Relaxed structures from a DFT study of one Li atom on free-standing monolayer 1T-PtSe2 with one Se vacancy in the upper face

They can include metastable forms and reference structures, such as a clean host or a free molecule. Learned potentials proposed many of the starting structures, and made any amorphous part.

A slab (LiPt16Se31, net moment 1 μB), relaxed in r2SCAN+rVV10:
48
Lattice="14.737 0 0 -7.3685 12.7626 0 0 0 17" pbc="T T F"
Se 3.814 2.22 6.927
Se 10.919 2.22 6.927
Se -0.002 2.089 6.968
Se 7.366 2.158 7.02
Se -1.849 5.307 7.004
Se 1.844 5.308 7.004
Se 5.524 5.337 7.04
Se 9.209 5.337 7.04
Se -3.694 8.51 7.002
Se -0.002 8.507 6.993
Se 3.69 8.51 7.002
Se 7.366 8.504 7.022
Se -5.53 11.701 6.958
Se -1.841 11.717 6.99
Se 1.837 11.717 6.99
Se 5.526 11.701 6.958
Pt 1.828 1.024 8.252
Pt 12.905 1.024 8.252
Pt 5.524 1.081 8.326
Pt 9.208 1.081 8.326
Pt -0.002 4.232 8.303
Pt 3.68 4.25 8.348
Pt 11.053 4.25 8.348
Pt -1.844 7.443 8.321
Pt 1.84 7.443 8.321
Pt -3.685 10.647 8.301
Pt -0.002 10.642 8.314
Pt 3.681 10.647 8.301
Pt 7.366 10.691 8.267
Pt 7.366 4.275 8.358
Pt 5.535 7.482 8.356
Pt 9.198 7.482 8.356
Se 3.64 0.007 9.616
Se 11.093 0.007 9.615
Se 1.813 3.123 9.624
Se 12.92 3.123 9.623
Se -0.002 6.369 9.641
Se -1.844 9.578 9.64
Se 1.839 9.578 9.64
Se -5.547 9.658 9.648
Se 5.543 9.658 9.648
Se 5.525 3.195 9.677
Se 9.208 3.195 9.677
Se -3.682 6.396 9.667
Se 3.678 6.396 9.667
Se 7.366 6.408 9.694
Se -0.002 12.76 9.657
Li -0.002 0.554 10.073

A slab (LiPt16Se31, net moment 1 μB), relaxed in r2SCAN+rVV10:
48
Lattice="14.737 0 0 -7.3685 12.7626 0 0 0 17" pbc="T T F"
Se 10.923 2.206 6.928
Se 7.37 8.361 6.928
Se 0.014 2.136 6.959
Se 3.704 2.141 7.024
Se 7.367 2.129 7.041
Se -1.843 5.323 6.991
Se 1.861 5.322 7.004
Se 5.525 5.32 7.041
Se 9.2 5.314 7.021
Se -3.682 8.508 6.991
Se 0.017 8.52 6.994
Se 3.711 8.521 7.005
Se -5.513 11.711 6.959
Se -1.831 11.717 7.004
Se 1.864 11.719 7.005
Se 5.575 11.73 6.969
Pt 1.81 1.047 8.268
Pt 9.231 1.075 8.349
Pt 12.951 1.084 8.254
Pt 0.005 4.261 8.302
Pt 11.053 4.257 8.327
Pt 9.211 7.448 8.327
Pt -1.832 7.453 8.315
Pt 1.86 7.457 8.323
Pt 5.544 7.46 8.349
Pt -3.678 10.64 8.302
Pt 0.017 10.648 8.322
Pt 3.719 10.658 8.305
Pt 7.412 10.678 8.254
Pt 5.505 1.065 8.357
Pt 3.673 4.238 8.358
Pt 7.366 4.255 8.359
Se 11.14 0.022 9.624
Se 1.792 3.142 9.649
Se -1.811 3.162 9.617
Se 0.01 6.39 9.641
Se -5.538 9.617 9.617
Se -1.831 9.58 9.641
Se 1.869 9.59 9.642
Se 5.587 9.64 9.624
Se -3.753 12.747 9.649
Se 7.374 0.001 9.668
Se 5.519 3.189 9.696
Se 9.222 3.201 9.678
Se -3.667 6.394 9.657
Se 3.686 6.389 9.669
Se 7.381 6.39 9.678
Li 6.917 12.504 10.072

A slab (LiPt16Se31, net moment 1 μB), relaxed in r2SCAN+rVV10:
48
Lattice="14.737 0 0 -7.3685 12.7626 0 0 0 17" pbc="T T F"
Li 12.764 1.138 6.508
Se 10.781 2.284 7.607
Se 0.019 2.099 7.808
Se 7.336 2.145 7.814
Se 3.743 2.152 7.807
Se -1.841 5.315 7.796
Se 1.851 5.311 7.817
Se 5.525 5.318 7.83
Se 9.179 5.337 7.814
Se 7.376 8.442 7.805
Se -3.685 8.5 7.818
Se 0.005 8.506 7.812
Se 3.694 8.504 7.816
Se -5.513 11.692 7.789
Se -1.835 11.704 7.817
Se 1.846 11.699 7.796
Se 5.561 11.697 7.809
Pt 1.855 1.03 9.071
Pt 12.945 1.035 9.128
Pt 9.206 1.067 9.109
Pt -0.006 4.243 9.119
Pt 11.047 4.257 9.108
Pt -1.837 7.439 9.137
Pt 1.848 7.441 9.142
Pt -3.676 10.631 9.131
Pt 0.008 10.634 9.136
Pt 3.691 10.646 9.119
Pt 7.404 10.642 9.071
Pt 5.516 1.062 9.16
Pt 3.67 4.233 9.161
Pt 7.36 4.259 9.158
Pt 5.537 7.468 9.16
Pt 9.207 7.455 9.16
Se 11.097 0.03 10.413
Se 12.891 3.138 10.413
Se 7.395 0.002 10.461
Se 1.808 3.127 10.452
Se 5.521 3.187 10.492
Se 9.215 3.188 10.453
Se 0.003 6.355 10.452
Se 3.687 6.38 10.471
Se 7.369 6.388 10.491
Se 11.064 6.358 10.462
Se -5.548 9.629 10.454
Se -1.832 9.567 10.462
Se 1.866 9.582 10.452
Se 5.565 9.633 10.451
Se -3.744 12.753 10.454

A slab (LiPt16Se31, net moment 1 μB), relaxed in r2SCAN+rVV10:
48
Lattice="14.737 0 0 -7.3685 12.7626 0 0 0 17" pbc="T T F"
Li 7.356 12.758 6.48
Se 0.009 2.13 7.82
Se 3.742 2.163 7.828
Se 10.91 2.206 7.759
Se -1.855 5.327 7.837
Se 1.854 5.327 7.847
Se 7.364 8.353 7.762
Se -3.685 8.496 7.837
Se 0.004 8.512 7.842
Se 3.686 8.502 7.846
Se -5.522 11.708 7.821
Se -1.83 11.708 7.845
Se 1.837 11.708 7.846
Se 5.537 11.707 7.824
Se 7.361 2.137 7.856
Se 5.528 5.31 7.856
Se 9.191 5.309 7.85
Pt 1.845 1.067 9.103
Pt 12.91 1.074 9.095
Pt -0.005 4.267 9.148
Pt -3.677 10.628 9.148
Pt 7.384 10.646 9.096
Pt 5.507 1.063 9.188
Pt 9.222 1.067 9.178
Pt 3.671 4.241 9.188
Pt 7.361 4.253 9.192
Pt 11.043 4.254 9.164
Pt -1.842 7.447 9.172
Pt 1.845 7.449 9.178
Pt 9.203 7.441 9.165
Pt 5.533 7.457 9.178
Pt 0.004 10.639 9.177
Pt 3.685 10.638 9.152
Se 7.369 0.002 10.508
Se 11.117 0.023 10.458
Se 1.803 3.142 10.484
Se 12.906 3.142 10.454
Se 5.515 3.186 10.52
Se 9.215 3.192 10.506
Se -3.682 6.385 10.503
Se -0.002 6.361 10.482
Se 3.685 6.384 10.508
Se 7.369 6.388 10.506
Se -1.862 9.584 10.481
Se 1.868 9.59 10.485
Se 5.575 9.62 10.459
Se 9.174 9.61 10.455
Se -3.747 12.757 10.483
